Relaxed structures from a DFT study of the Al vacancy on Ca-terminated C15 Al2Ca(100)

They can include metastable forms and reference structures, such as a clean host or a free molecule. Learned potentials proposed many of the starting structures, and made any amorphous part.

A slab (Al39Ca24), relaxed in r2SCAN with the first 28 atoms held:
63
Lattice="11.2896 0 0 0 11.2896 0 0 0 25" pbc="T T F"
Ca 2.822 0 6.5
Ca 8.467 0 6.5
Ca 2.822 5.645 6.5
Ca 8.467 5.645 6.5
Al 0 1.411 7.498
Al 5.645 1.411 7.498
Al 0 4.234 7.498
Al 5.645 4.234 7.498
Al 0 7.056 7.498
Al 5.645 7.056 7.498
Al 0 9.878 7.498
Al 5.645 9.878 7.498
Ca 2.822 2.822 8.496
Ca 8.467 2.822 8.496
Ca 2.822 8.467 8.496
Ca 8.467 8.467 8.496
Al 1.411 0 9.494
Al 4.234 0 9.494
Al 7.056 0 9.494
Al 9.878 0 9.494
Al 1.411 5.645 9.494
Al 4.234 5.645 9.494
Al 7.056 5.645 9.494
Al 9.878 5.645 9.494
Ca 0 2.822 10.492
Ca 5.645 2.822 10.492
Ca 0 8.467 10.492
Ca 5.645 8.467 10.492
Al 8.486 1.426 11.505
Al 2.823 4.237 11.5
Al 8.478 4.226 11.509
Al 2.821 7.072 11.503
Al 8.482 7.054 11.497
Al 2.829 9.898 11.512
Al 8.45 9.866 11.468
Al 2.78 1.434 11.555
Ca 0.011 5.637 12.517
Ca 5.66 5.648 12.467
Ca 5.615 11.286 12.473
Ca 11.287 11.283 12.468
Al 4.226 2.841 13.505
Al 7.093 2.819 13.462
Al 1.431 8.503 13.523
Al 9.873 8.457 13.527
Al 1.369 2.826 13.561
Al 9.872 2.797 13.59
Al 4.226 8.488 13.561
Al 7.049 8.458 13.575
Ca 2.901 5.634 14.428
Ca 8.432 11.251 14.385
Ca 8.468 5.623 14.47
Ca 2.792 0.15 14.61
Al 5.674 1.426 15.35
Al 5.693 4.199 15.374
Al 11.286 9.877 15.438
Al 5.638 6.991 15.508
Al 0.036 7.159 15.534
Al 5.623 9.945 15.536
Al 11.12 1.242 15.554
Ca 0.285 4.145 16.29
Ca 2.852 8.429 16.503
Ca 8.445 8.437 16.505
Ca 8.244 2.659 16.552

A slab (Al39Ca24), relaxed in r2SCAN with the first 28 atoms held:
63
Lattice="11.2896 0 0 0 11.2896 0 0 0 25" pbc="T T F"
Ca 2.822 0 6.5
Ca 8.467 0 6.5
Ca 2.822 5.645 6.5
Ca 8.467 5.645 6.5
Al 0 1.411 7.498
Al 5.645 1.411 7.498
Al 0 4.234 7.498
Al 5.645 4.234 7.498
Al 0 7.056 7.498
Al 5.645 7.056 7.498
Al 0 9.878 7.498
Al 5.645 9.878 7.498
Ca 2.822 2.822 8.496
Ca 8.467 2.822 8.496
Ca 2.822 8.467 8.496
Ca 8.467 8.467 8.496
Al 1.411 0 9.494
Al 4.234 0 9.494
Al 7.056 0 9.494
Al 9.878 0 9.494
Al 1.411 5.645 9.494
Al 4.234 5.645 9.494
Al 7.056 5.645 9.494
Al 9.878 5.645 9.494
Ca 0 2.822 10.492
Ca 5.645 2.822 10.492
Ca 0 8.467 10.492
Ca 5.645 8.467 10.492
Al 2.8 1.403 11.508
Al 2.812 4.239 11.477
Al 8.489 4.221 11.53
Al 2.822 7.073 11.491
Al 8.478 7.061 11.504
Al 2.822 9.884 11.511
Al 8.465 9.881 11.508
Al 8.492 1.416 11.554
Ca 5.661 5.684 12.437
Ca 0.001 5.643 12.487
Ca 5.642 11.261 12.475
Ca 11.283 11.276 12.494
Al 1.462 2.841 13.444
Al 4.287 2.824 13.367
Al 7.017 2.813 13.533
Al 1.405 8.474 13.545
Al 4.207 8.484 13.531
Al 9.86 2.827 13.579
Al 9.879 8.448 13.564
Al 7.074 8.477 13.572
Ca 2.839 5.626 14.425
Ca 8.48 0.042 14.529
Ca 8.457 5.581 14.494
Ca 2.74 0.081 14.561
Al 5.506 1.358 15.432
Al 5.535 4.321 15.375
Al 5.645 7.051 15.441
Al 0.012 7.009 15.481
Al 11.273 9.779 15.519
Al 5.635 9.893 15.476
Al 3.336 2.885 15.918
Ca 0.26 3.817 16.181
Ca 2.799 8.415 16.484
Ca 8.478 8.411 16.509
Ca 7.874 2.855 16.762

A slab (Al39Ca24), relaxed in r2SCAN with the first 28 atoms held:
63
Lattice="11.2896 0 0 0 11.2896 0 0 0 25" pbc="T T F"
Ca 2.822 0 6.5
Ca 8.467 0 6.5
Ca 2.822 5.645 6.5
Ca 8.467 5.645 6.5
Al 0 1.411 7.498
Al 5.645 1.411 7.498
Al 0 4.234 7.498
Al 5.645 4.234 7.498
Al 0 7.056 7.498
Al 5.645 7.056 7.498
Al 0 9.878 7.498
Al 5.645 9.878 7.498
Ca 2.822 2.822 8.496
Ca 8.467 2.822 8.496
Ca 2.822 8.467 8.496
Ca 8.467 8.467 8.496
Al 1.411 0 9.494
Al 4.234 0 9.494
Al 7.056 0 9.494
Al 9.878 0 9.494
Al 1.411 5.645 9.494
Al 4.234 5.645 9.494
Al 7.056 5.645 9.494
Al 9.878 5.645 9.494
Ca 0 2.822 10.492
Ca 5.645 2.822 10.492
Ca 0 8.467 10.492
Ca 5.645 8.467 10.492
Al 2.801 1.429 11.512
Al 8.488 1.429 11.512
Al 2.823 4.235 11.507
Al 8.467 4.235 11.507
Al 2.817 7.059 11.498
Al 8.473 7.059 11.498
Al 2.835 9.873 11.48
Al 8.454 9.874 11.48
Ca 0 11.278 12.445
Ca 5.645 0 12.473
Ca 0 5.639 12.496
Ca 5.645 5.646 12.481
Al 1.403 2.789 13.548
Al 9.886 2.789 13.548
Al 1.408 8.471 13.524
Al 4.222 8.471 13.526
Al 7.067 8.471 13.526
Al 9.881 8.471 13.524
Al 4.229 2.836 13.552
Al 7.06 2.836 13.551
Ca 2.813 0.006 14.419
Ca 8.477 0.006 14.419
Ca 2.825 5.654 14.442
Ca 8.464 5.654 14.442
Al 0 9.923 15.43
Al 0 1.357 15.54
Al 5.645 1.363 15.494
Al 5.645 4.267 15.513
Al 5.645 7.045 15.473
Al 0 7.154 15.55
Al 5.645 9.898 15.479
Ca 2.901 2.752 16.51
Ca 8.389 2.753 16.51
Ca 2.819 8.485 16.48
Ca 8.471 8.484 16.48

A slab (Al39Ca24), relaxed in r2SCAN with the first 28 atoms held:
63
Lattice="11.2896 0 0 0 11.2896 0 0 0 25" pbc="T T F"
Ca 2.822 0 6.5
Ca 8.467 0 6.5
Ca 2.822 5.645 6.5
Ca 8.467 5.645 6.5
Al 0 1.411 7.498
Al 5.645 1.411 7.498
Al 0 4.234 7.498
Al 5.645 4.234 7.498
Al 0 7.056 7.498
Al 5.645 7.056 7.498
Al 0 9.878 7.498
Al 5.645 9.878 7.498
Ca 2.822 2.822 8.496
Ca 8.467 2.822 8.496
Ca 2.822 8.467 8.496
Ca 8.467 8.467 8.496
Al 1.411 0 9.494
Al 4.234 0 9.494
Al 7.056 0 9.494
Al 9.878 0 9.494
Al 1.411 5.645 9.494
Al 4.234 5.645 9.494
Al 7.056 5.645 9.494
Al 9.878 5.645 9.494
Ca 0 2.822 10.492
Ca 5.645 2.822 10.492
Ca 0 8.467 10.492
Ca 5.645 8.467 10.492
Al 2.819 1.432 11.527
Al 8.465 1.409 11.508
Al 2.822 4.246 11.508
Al 8.468 4.257 11.521
Al 2.822 7.07 11.492
Al 8.471 7.051 11.519
Al 2.826 9.881 11.49
Al 8.465 9.858 11.479
Ca 5.641 11.273 12.45
Ca 11.285 11.266 12.433
Ca 5.649 5.654 12.484
Ca 11.286 5.657 12.495
Al 4.239 2.837 13.527
Al 7.06 2.809 13.462
Al 9.904 2.8 13.464
Al 1.421 8.501 13.52
Al 4.24 8.506 13.53
Al 7.058 8.468 13.545
Al 9.875 8.457 13.532
Al 1.383 2.833 13.55
Ca 2.796 0.038 14.446
Ca 2.829 5.703 14.414
Ca 8.471 11.268 14.418
Ca 8.461 5.571 14.56
Al 5.629 1.457 15.412
Al 11.277 9.935 15.437
Al 11.181 1.373 15.503
Al 0.043 7.179 15.513
Al 5.609 7.171 15.505
Al 5.713 9.954 15.536
Al 8.599 2.759 15.865
Ca 2.807 2.763 16.493
Ca 8.479 8.43 16.517
Ca 2.836 8.5 16.494
Ca 7.303 0.599 17.742

A slab (Al39Ca24), relaxed in r2SCAN with the first 28 atoms held:
63
Lattice="11.2896 0 0 0 11.2896 0 0 0 25" pbc="T T F"
Ca 2.822 0 6.5
Ca 8.467 0 6.5
Ca 2.822 5.645 6.5
Ca 8.467 5.645 6.5
Al 0 1.411 7.498
Al 5.645 1.411 7.498
Al 0 4.234 7.498
Al 5.645 4.234 7.498
Al 0 7.056 7.498
Al 5.645 7.056 7.498
Al 0 9.878 7.498
Al 5.645 9.878 7.498
Ca 2.822 2.822 8.496
Ca 8.467 2.822 8.496
Ca 2.822 8.467 8.496
Ca 8.467 8.467 8.496
Al 1.411 0 9.494
Al 4.234 0 9.494
Al 7.056 0 9.494
Al 9.878 0 9.494
Al 1.411 5.645 9.494
Al 4.234 5.645 9.494
Al 7.056 5.645 9.494
Al 9.878 5.645 9.494
Ca 0 2.822 10.492
Ca 5.645 2.822 10.492
Ca 0 8.467 10.492
Ca 5.645 8.467 10.492
Al 2.827 1.432 11.527
Al 8.469 1.41 11.508
Al 2.823 4.246 11.508
Al 8.467 4.256 11.521
Al 2.823 7.07 11.492
Al 8.464 7.051 11.519
Al 2.818 9.881 11.489
Al 8.47 9.858 11.48
Ca 0.003 11.273 12.449
Ca 5.649 11.265 12.433
Ca 5.649 5.657 12.495
Ca 11.285 5.654 12.485
Al 1.407 2.837 13.527
Al 7.03 2.8 13.464
Al 9.875 2.809 13.463
Al 1.405 8.506 13.53
Al 4.224 8.501 13.52
Al 7.06 8.457 13.532
Al 9.877 8.469 13.545
Al 4.263 2.833 13.551
Ca 2.849 0.037 14.444
Ca 2.816 5.702 14.414
Ca 8.464 11.269 14.419
Ca 8.472 5.571 14.562
Al 0.019 1.457 15.408
Al 5.657 9.935 15.435
Al 5.752 1.372 15.502
Al 0.036 7.171 15.505
Al 5.603 7.179 15.514
Al 11.222 9.954 15.535
Al 8.332 2.759 15.867
Ca 2.836 2.76 16.494
Ca 8.456 8.432 16.516
Ca 2.809 8.5 16.494
Ca 9.645 0.605 17.742

A slab (Al80Ca48), relaxed in r2SCAN with the first 56 atoms held:
128
Lattice="11.2896 -11.2896 0 11.2896 11.2896 0 0 0 25" pbc="T T F"
Ca 8.467 -5.645 6.5
Ca 14.112 -5.645 6.5
Ca 2.822 0 6.5
Ca 8.467 0 6.5
Ca 14.112 0 6.5
Ca 19.757 0 6.5
Ca 8.467 5.645 6.5
Ca 14.112 5.645 6.5
Al 11.29 -9.878 7.498
Al 11.29 -7.056 7.498
Al 5.645 -4.234 7.498
Al 11.29 -4.234 7.498
Al 16.934 -4.234 7.498
Al 5.645 -1.411 7.498
Al 11.29 -1.411 7.498
Al 16.934 -1.411 7.498
Al 5.645 1.411 7.498
Al 11.29 1.411 7.498
Al 16.934 1.411 7.498
Al 5.645 4.234 7.498
Al 11.29 4.234 7.498
Al 16.934 4.234 7.498
Al 11.29 7.056 7.498
Al 11.29 9.878 7.498
Ca 8.467 -8.467 8.496
Ca 2.822 -2.822 8.496
Ca 8.467 -2.822 8.496
Ca 14.112 -2.822 8.496
Ca 2.822 2.822 8.496
Ca 8.467 2.822 8.496
Ca 14.112 2.822 8.496
Ca 8.467 8.467 8.496
Al 7.056 -5.645 9.494
Al 9.878 -5.645 9.494
Al 12.701 -5.645 9.494
Al 15.523 -5.645 9.494
Al 1.411 0 9.494
Al 4.234 0 9.494
Al 7.056 0 9.494
Al 9.878 0 9.494
Al 12.701 0 9.494
Al 15.523 0 9.494
Al 18.346 0 9.494
Al 21.168 0 9.494
Al 7.056 5.645 9.494
Al 9.878 5.645 9.494
Al 12.701 5.645 9.494
Al 15.523 5.645 9.494
Ca 11.29 -8.467 10.492
Ca 5.645 -2.822 10.492
Ca 11.29 -2.822 10.492
Ca 16.934 -2.822 10.492
Ca 5.645 2.822 10.492
Ca 11.29 2.822 10.492
Ca 16.934 2.822 10.492
Ca 11.29 8.467 10.492
Al 8.467 -7.064 11.495
Al 14.112 -7.064 11.495
Al 8.467 -4.226 11.495
Al 14.112 -4.226 11.495
Al 2.822 -1.419 11.495
Al 8.467 -1.419 11.495
Al 14.112 -1.419 11.495
Al 19.757 -1.419 11.495
Al 2.822 1.419 11.495
Al 8.467 1.419 11.495
Al 14.112 1.419 11.495
Al 19.757 1.419 11.495
Al 8.467 4.226 11.495
Al 14.112 4.226 11.495
Al 8.467 7.064 11.495
Al 14.112 7.064 11.495
Ca 5.645 -5.645 12.485
Ca 11.29 -5.645 12.485
Ca 0 0 12.485
Ca 5.645 0 12.485
Ca 11.29 0 12.485
Ca 16.934 0 12.485
Ca 5.645 5.645 12.485
Ca 11.29 5.645 12.485
Al 9.871 -8.467 13.545
Al 12.708 -8.467 13.545
Al 4.226 -2.822 13.545
Al 7.064 -2.822 13.545
Al 9.871 -2.822 13.545
Al 12.708 -2.822 13.545
Al 15.515 -2.822 13.545
Al 18.353 -2.822 13.545
Al 4.226 2.822 13.545
Al 7.064 2.822 13.545
Al 9.871 2.822 13.545
Al 12.708 2.822 13.545
Al 15.515 2.822 13.545
Al 18.353 2.822 13.545
Al 9.871 8.467 13.545
Al 12.708 8.467 13.545
Ca 8.467 -5.645 14.437
Ca 14.112 -5.645 14.437
Ca 2.822 0 14.437
Ca 8.467 0 14.437
Ca 14.112 0 14.437
Ca 19.757 0 14.437
Ca 8.467 5.645 14.437
Ca 14.112 5.645 14.437
Al 11.29 -9.905 15.501
Al 11.29 -7.03 15.501
Al 5.645 -4.26 15.501
Al 11.29 -4.26 15.501
Al 16.934 -4.26 15.501
Al 5.645 -1.385 15.501
Al 11.29 -1.385 15.501
Al 16.934 -1.385 15.501
Al 5.645 1.385 15.501
Al 11.29 1.385 15.501
Al 16.934 1.385 15.501
Al 5.645 4.26 15.501
Al 11.29 4.26 15.501
Al 16.934 4.26 15.501
Al 11.29 7.03 15.501
Al 11.29 9.905 15.501
Ca 8.467 -8.467 16.494
Ca 2.822 -2.822 16.494
Ca 8.467 -2.822 16.494
Ca 14.112 -2.822 16.494
Ca 2.822 2.822 16.494
Ca 8.467 2.822 16.494
Ca 14.112 2.822 16.494
Ca 8.467 8.467 16.494

A slab (Al79Ca48), relaxed in r2SCAN with the first 56 atoms held:
127
Lattice="11.2896 -11.2896 0 11.2896 11.2896 0 0 0 25" pbc="T T F"
Ca 8.467 -5.645 6.5
Ca 14.112 -5.645 6.5
Ca 2.822 0 6.5
Ca 8.467 0 6.5
Ca 14.112 0 6.5
Ca 19.757 0 6.5
Ca 8.467 5.645 6.5
Ca 14.112 5.645 6.5
Al 11.29 -9.878 7.498
Al 11.29 -7.056 7.498
Al 5.645 -4.234 7.498
Al 11.29 -4.234 7.498
Al 16.934 -4.234 7.498
Al 5.645 -1.411 7.498
Al 11.29 -1.411 7.498
Al 16.934 -1.411 7.498
Al 5.645 1.411 7.498
Al 11.29 1.411 7.498
Al 16.934 1.411 7.498
Al 5.645 4.234 7.498
Al 11.29 4.234 7.498
Al 16.934 4.234 7.498
Al 11.29 7.056 7.498
Al 11.29 9.878 7.498
Ca 8.467 -8.467 8.496
Ca 2.822 -2.822 8.496
Ca 8.467 -2.822 8.496
Ca 14.112 -2.822 8.496
Ca 2.822 2.822 8.496
Ca 8.467 2.822 8.496
Ca 14.112 2.822 8.496
Ca 8.467 8.467 8.496
Al 7.056 -5.645 9.494
Al 9.878 -5.645 9.494
Al 12.701 -5.645 9.494
Al 15.523 -5.645 9.494
Al 1.411 0 9.494
Al 4.234 0 9.494
Al 7.056 0 9.494
Al 9.878 0 9.494
Al 12.701 0 9.494
Al 15.523 0 9.494
Al 18.346 0 9.494
Al 21.168 0 9.494
Al 7.056 5.645 9.494
Al 9.878 5.645 9.494
Al 12.701 5.645 9.494
Al 15.523 5.645 9.494
Ca 11.29 -8.467 10.492
Ca 5.645 -2.822 10.492
Ca 11.29 -2.822 10.492
Ca 16.934 -2.822 10.492
Ca 5.645 2.822 10.492
Ca 11.29 2.822 10.492
Ca 16.934 2.822 10.492
Ca 11.29 8.467 10.492
Al 8.461 -7.063 11.524
Al 14.117 -7.058 11.515
Al 8.476 -4.234 11.507
Al 14.111 -4.238 11.503
Al 2.826 -1.384 11.529
Al 8.451 -1.423 11.481
Al 14.116 -1.425 11.477
Al 19.756 -1.419 11.478
Al 8.48 1.414 11.483
Al 14.104 1.422 11.481
Al 19.759 1.432 11.516
Al 8.485 4.225 11.483
Al 14.107 4.23 11.487
Al 8.473 7.063 11.483
Al 14.111 7.082 11.496
Al 2.789 1.434 11.577
Ca 11.289 -5.653 12.54
Ca 5.634 -5.633 12.479
Ca 5.631 0.011 12.5
Ca 11.295 0.003 12.451
Ca 16.918 -0.014 12.458
Ca 5.668 5.637 12.471
Ca 11.301 5.641 12.471
Ca 11.282 11.283 12.498
Al 9.871 -2.82 13.536
Al 12.717 -2.811 13.513
Al 15.528 -2.84 13.536
Al 18.35 -2.85 13.545
Al 4.268 2.84 13.548
Al 7.146 2.82 13.474
Al 9.912 2.813 13.531
Al 12.703 2.816 13.537
Al 15.482 2.822 13.513
Al 18.297 2.822 13.533
Al 9.871 8.456 13.524
Al 12.715 8.489 13.543
Al 9.825 -8.482 13.611
Al 12.659 -8.455 13.583
Al 4.214 -2.784 13.567
Al 7.052 -2.803 13.573
Ca 8.498 -0.006 14.418
Ca 14.105 -0.013 14.409
Ca 19.69 -0.033 14.398
Ca 8.508 5.64 14.418
Ca 14.101 5.651 14.426
Ca 8.423 -5.661 14.488
Ca 14.203 -5.674 14.454
Ca 2.8 0.179 14.649
Al 11.299 -1.377 15.436
Al 5.784 1.446 15.414
Al 16.835 1.356 15.442
Al 5.771 4.213 15.409
Al 16.952 -4.305 15.507
Al 5.621 -4.25 15.499
Al 11.33 -4.119 15.548
Al 16.927 -1.401 15.501
Al 5.633 -1.331 15.531
Al 11.305 1.362 15.505
Al 11.305 4.262 15.524
Al 16.867 4.252 15.462
Al 11.291 7.049 15.486
Al 11.281 9.861 15.474
Al 11.085 -10.051 15.56
Ca 11.521 -7.14 16.295
Ca 8.455 -2.845 16.508
Ca 14.147 -2.834 16.493
Ca 19.739 -2.828 16.487
Ca 8.526 2.823 16.482
Ca 14.095 2.815 16.491
Ca 14.117 8.447 16.497
Ca 19.451 2.654 16.577

A slab (Al79Ca48), relaxed in r2SCAN with the first 56 atoms held:
127
Lattice="11.2896 -11.2896 0 11.2896 11.2896 0 0 0 25" pbc="T T F"
Ca 8.467 -5.645 6.5
Ca 14.112 -5.645 6.5
Ca 2.822 0 6.5
Ca 8.467 0 6.5
Ca 14.112 0 6.5
Ca 19.757 0 6.5
Ca 8.467 5.645 6.5
Ca 14.112 5.645 6.5
Al 11.29 -9.878 7.498
Al 11.29 -7.056 7.498
Al 5.645 -4.234 7.498
Al 11.29 -4.234 7.498
Al 16.934 -4.234 7.498
Al 5.645 -1.411 7.498
Al 11.29 -1.411 7.498
Al 16.934 -1.411 7.498
Al 5.645 1.411 7.498
Al 11.29 1.411 7.498
Al 16.934 1.411 7.498
Al 5.645 4.234 7.498
Al 11.29 4.234 7.498
Al 16.934 4.234 7.498
Al 11.29 7.056 7.498
Al 11.29 9.878 7.498
Ca 8.467 -8.467 8.496
Ca 2.822 -2.822 8.496
Ca 8.467 -2.822 8.496
Ca 14.112 -2.822 8.496
Ca 2.822 2.822 8.496
Ca 8.467 2.822 8.496
Ca 14.112 2.822 8.496
Ca 8.467 8.467 8.496
Al 7.056 -5.645 9.494
Al 9.878 -5.645 9.494
Al 12.701 -5.645 9.494
Al 15.523 -5.645 9.494
Al 1.411 0 9.494
Al 4.234 0 9.494
Al 7.056 0 9.494
Al 9.878 0 9.494
Al 12.701 0 9.494
Al 15.523 0 9.494
Al 18.346 0 9.494
Al 21.168 0 9.494
Al 7.056 5.645 9.494
Al 9.878 5.645 9.494
Al 12.701 5.645 9.494
Al 15.523 5.645 9.494
Ca 11.29 -8.467 10.492
Ca 5.645 -2.822 10.492
Ca 11.29 -2.822 10.492
Ca 16.934 -2.822 10.492
Ca 5.645 2.822 10.492
Ca 11.29 2.822 10.492
Ca 16.934 2.822 10.492
Ca 11.29 8.467 10.492
Al 8.483 -7.069 11.542
Al 14.124 -7.049 11.493
Al 8.469 -4.243 11.512
Al 14.117 -4.227 11.497
Al 2.821 -1.403 11.52
Al 8.462 -1.428 11.491
Al 14.113 -1.417 11.484
Al 19.762 -1.397 11.512
Al 2.822 1.406 11.525
Al 8.469 1.415 11.496
Al 14.092 1.419 11.483
Al 8.472 4.222 11.484
Al 14.094 4.222 11.479
Al 8.475 7.076 11.483
Al 14.11 7.071 11.485
Al 19.779 1.424 11.557
Ca 16.958 -5.614 12.443
Ca 5.639 -5.641 12.474
Ca 11.304 -5.633 12.512
Ca 0.009 -0.01 12.51
Ca 5.64 -0.024 12.477
Ca 11.275 0.004 12.472
Ca 16.935 -0.001 12.48
Ca 11.279 5.622 12.456
Al 4.334 2.825 13.411
Al 12.77 -8.435 13.466
Al 4.21 -2.812 13.542
Al 12.707 -2.818 13.527
Al 15.519 -2.814 13.525
Al 18.364 -2.808 13.544
Al 7.08 2.819 13.514
Al 12.682 2.811 13.549
Al 15.466 2.818 13.509
Al 9.876 8.468 13.536
Al 12.701 8.467 13.538
Al 9.884 -8.45 13.602
Al 7.063 -2.827 13.562
Al 9.874 -2.839 13.551
Al 9.857 2.808 13.561
Al 18.284 2.816 13.575
Ca 8.451 -0.01 14.445
Ca 14.083 -0.01 14.417
Ca 8.459 5.64 14.416
Ca 14.079 5.642 14.398
Ca 8.458 -5.705 14.508
Ca 14.184 -5.669 14.462
Ca 19.777 0.054 14.523
Ca 2.784 0.103 14.594
Al 16.793 4.29 15.441
Al 11.279 6.992 15.431
Al 5.627 -4.258 15.476
Al 11.317 -4.206 15.533
Al 16.962 -4.238 15.452
Al 5.635 -1.397 15.482
Al 11.284 -1.413 15.459
Al 16.937 -1.389 15.482
Al 5.619 1.388 15.493
Al 11.267 1.358 15.529
Al 16.817 1.355 15.458
Al 5.671 4.292 15.457
Al 11.267 4.277 15.5
Al 11.282 9.747 15.561
Al 3.416 2.897 15.971
Ca 11.589 -7.463 16.211
Ca 8.461 -2.87 16.503
Ca 14.128 -2.83 16.48
Ca 8.466 2.826 16.496
Ca 14.069 2.822 16.497
Ca 14.109 8.418 16.485
Ca 8.457 8.455 16.493
Ca 19.179 2.854 16.773

A slab (Al79Ca48), relaxed in r2SCAN with the first 56 atoms held:
127
Lattice="11.2896 -11.2896 0 11.2896 11.2896 0 0 0 25" pbc="T T F"
Ca 8.467 -5.645 6.5
Ca 14.112 -5.645 6.5
Ca 2.822 0 6.5
Ca 8.467 0 6.5
Ca 14.112 0 6.5
Ca 19.757 0 6.5
Ca 8.467 5.645 6.5
Ca 14.112 5.645 6.5
Al 11.29 -9.878 7.498
Al 11.29 -7.056 7.498
Al 5.645 -4.234 7.498
Al 11.29 -4.234 7.498
Al 16.934 -4.234 7.498
Al 5.645 -1.411 7.498
Al 11.29 -1.411 7.498
Al 16.934 -1.411 7.498
Al 5.645 1.411 7.498
Al 11.29 1.411 7.498
Al 16.934 1.411 7.498
Al 5.645 4.234 7.498
Al 11.29 4.234 7.498
Al 16.934 4.234 7.498
Al 11.29 7.056 7.498
Al 11.29 9.878 7.498
Ca 8.467 -8.467 8.496
Ca 2.822 -2.822 8.496
Ca 8.467 -2.822 8.496
Ca 14.112 -2.822 8.496
Ca 2.822 2.822 8.496
Ca 8.467 2.822 8.496
Ca 14.112 2.822 8.496
Ca 8.467 8.467 8.496
Al 7.056 -5.645 9.494
Al 9.878 -5.645 9.494
Al 12.701 -5.645 9.494
Al 15.523 -5.645 9.494
Al 1.411 0 9.494
Al 4.234 0 9.494
Al 7.056 0 9.494
Al 9.878 0 9.494
Al 12.701 0 9.494
Al 15.523 0 9.494
Al 18.346 0 9.494
Al 21.168 0 9.494
Al 7.056 5.645 9.494
Al 9.878 5.645 9.494
Al 12.701 5.645 9.494
Al 15.523 5.645 9.494
Ca 11.29 -8.467 10.492
Ca 5.645 -2.822 10.492
Ca 11.29 -2.822 10.492
Ca 16.934 -2.822 10.492
Ca 5.645 2.822 10.492
Ca 11.29 2.822 10.492
Ca 16.934 2.822 10.492
Ca 11.29 8.467 10.492
Al 8.469 -7.055 11.509
Al 14.11 -7.055 11.509
Al 8.47 -4.229 11.5
Al 14.109 -4.229 11.5
Al 2.832 -1.417 11.488
Al 8.462 -1.418 11.484
Al 14.117 -1.418 11.484
Al 19.747 -1.417 11.488
Al 2.802 1.427 11.514
Al 8.467 1.421 11.492
Al 14.112 1.421 11.493
Al 19.777 1.427 11.514
Al 8.467 4.226 11.497
Al 14.112 4.227 11.497
Al 8.47 7.061 11.494
Al 14.108 7.061 11.494
Ca 5.644 -5.644 12.483
Ca 11.289 -5.642 12.501
Ca 5.643 0 12.478
Ca 11.29 0.022 12.462
Ca 16.936 0 12.478
Ca 5.646 5.645 12.483
Ca 11.29 5.633 12.485
Ca 11.29 11.26 12.462
Al 9.885 -8.505 13.543
Al 12.694 -8.505 13.543
Al 4.223 -2.82 13.535
Al 7.062 -2.823 13.534
Al 9.877 -2.807 13.529
Al 12.701 -2.807 13.529
Al 15.517 -2.822 13.534
Al 18.357 -2.82 13.536
Al 7.061 2.823 13.546
Al 15.518 2.823 13.546
Al 9.873 8.457 13.53
Al 12.707 8.457 13.53
Al 4.226 2.836 13.554
Al 9.87 2.822 13.558
Al 12.709 2.822 13.558
Al 18.353 2.836 13.554
Ca 8.468 -5.633 14.444
Ca 14.111 -5.633 14.443
Ca 2.809 0.003 14.431
Ca 8.461 0.004 14.422
Ca 14.118 0.005 14.422
Ca 19.77 0.004 14.43
Ca 8.464 5.641 14.441
Ca 14.115 5.641 14.441
Al 11.289 -1.352 15.446
Al 11.289 -9.927 15.547
Al 5.647 -4.253 15.486
Al 16.933 -4.253 15.486
Al 5.639 -1.387 15.488
Al 16.94 -1.387 15.489
Al 5.653 1.375 15.498
Al 11.289 1.367 15.507
Al 16.927 1.375 15.498
Al 5.625 4.263 15.51
Al 11.289 4.258 15.538
Al 16.953 4.263 15.51
Al 11.29 7.049 15.501
Al 11.29 9.89 15.46
Al 11.289 -4.122 15.563
Ca 2.823 -2.816 16.485
Ca 8.458 -2.809 16.488
Ca 14.121 -2.809 16.488
Ca 19.756 -2.816 16.484
Ca 2.895 2.754 16.512
Ca 8.46 2.819 16.501
Ca 14.119 2.819 16.502
Ca 19.684 2.754 16.513
